Relaxed point defects in CuCd2InSe4 (Cm)

Each is one defect in a periodic cell, named by the atoms that it adds and removes. Nearby atoms may have rearranged, and its site needn't be the most stable one. Unless it was free, the lattice is the bulk crystal's, which may come from another functional.

One Cd vacancy (Cd11Cu6In6Se24), relaxed in r2SCAN+rVV10:
47
Lattice="-7.7992 -6.2912 -0.0221 7.7992 -6.2912 0.0221 -6.7733 25.1646 12.8121" pbc="T T T"
Cu -0.061 -8.322 0.121
Cu -0.061 -4.26 0.121
Cu -0.045 0 0.058
Se -7.586 -4.185 1.239
Se 0.337 -6.291 1.301
Se 0.214 -2.106 1.261
Se -3.969 -6.291 1.957
Se 3.732 -4.463 2.074
Se -4.068 -1.829 2.051
Cd -5.29 -4.063 2.622
Cd 2.509 -2.228 2.644
In -1.569 -6.291 3.016
In -1.712 -2.102 3.041
In -1.712 2.102 3.041
Se -1.569 0 4.698
Se -1.564 4.202 4.684
Se -1.564 8.38 4.684
Se -5.38 0 4.909
Se 2.322 2.106 5.249
Se -5.477 4.185 5.227
Cd -6.834 1.98 5.625
Cd 0.965 4.312 5.647
Cd -6.919 6.291 5.674
Cu -3.381 4.192 6.411
Cu 4.28 6.291 6.395
Cu -3.381 8.391 6.411
Se -3.156 6.291 7.643
Se -10.968 8.373 7.604
Se -3.169 10.5 7.626
Se -7.299 6.291 8.333
Se 0.494 8.382 8.298
Se -7.305 10.491 8.276
Cd -0.941 10.474 9.076
Cd -8.735 12.582 9.071
Cd -0.941 14.691 9.076
In -4.967 6.291 9.514
In -4.995 10.474 9.482
In -4.995 14.69 9.482
Se -4.987 12.582 11.107
Se -4.975 16.768 11.128
Se -4.975 20.979 11.128
Se -8.899 12.582 11.645
Se -8.886 16.756 11.65
Se -1.086 14.7 11.672
Cd -10.314 18.873 12.161
Cd -2.533 16.779 12.346
Cd -2.533 20.968 12.346

One Se vacancy (Cd12Cu6In6Se23), relaxed in r2SCAN+rVV10:
47
Lattice="-7.7992 -6.2912 -0.0221 7.7992 -6.2912 0.0221 -6.7733 25.1646 12.8121" pbc="T T T"
Cu -0.05 0 0.03
Cu -0.035 -8.357 0.082
Cu -0.035 -4.225 0.082
Se -7.628 -4.198 1.22
Se 0.171 -2.093 1.242
Se 0.261 -6.291 1.314
Se -4.012 -6.291 1.863
Se 3.767 -4.329 2.086
Se -4.032 -1.962 2.064
Cd 2.392 -2.122 2.684
Cd 2.392 2.122 2.684
In -1.687 -6.291 3.022
In -1.63 -2.133 3.11
In -1.63 2.133 3.11
Cd -5.578 0 3.214
Se -1.572 0 4.724
Se -1.531 4.246 4.706
Se -1.531 8.336 4.706
Se -5.576 4.027 5.249
Se 2.223 2.264 5.271
Cd -6.658 1.546 5.482
Cd 1.141 4.745 5.504
Cd -6.853 6.291 5.719
Cu -3.407 4.247 6.295
Cu -3.407 8.336 6.295
Cu -2.883 12.582 6.772
Se -3.195 6.291 7.603
Se -10.962 8.46 7.605
Se -3.163 10.414 7.627
Se 0.538 8.313 8.149
Se -7.261 10.561 8.127
Se -7.335 6.291 8.348
Cd -8.711 8.483 9.019
Cd -0.912 10.39 9.042
Cd -8.762 12.582 9.024
In -4.978 6.291 9.487
In -5.011 10.494 9.462
In -5.011 14.671 9.462
Se -5.019 12.582 11.103
Se -5.038 16.763 11.114
Se -5.038 20.984 11.114
Se -8.923 12.582 11.613
Se -1.098 14.736 11.649
Se -8.897 16.72 11.626
Cd -10.298 18.873 12.029
Cd -10.389 14.652 12.221
Cd -2.59 16.803 12.243
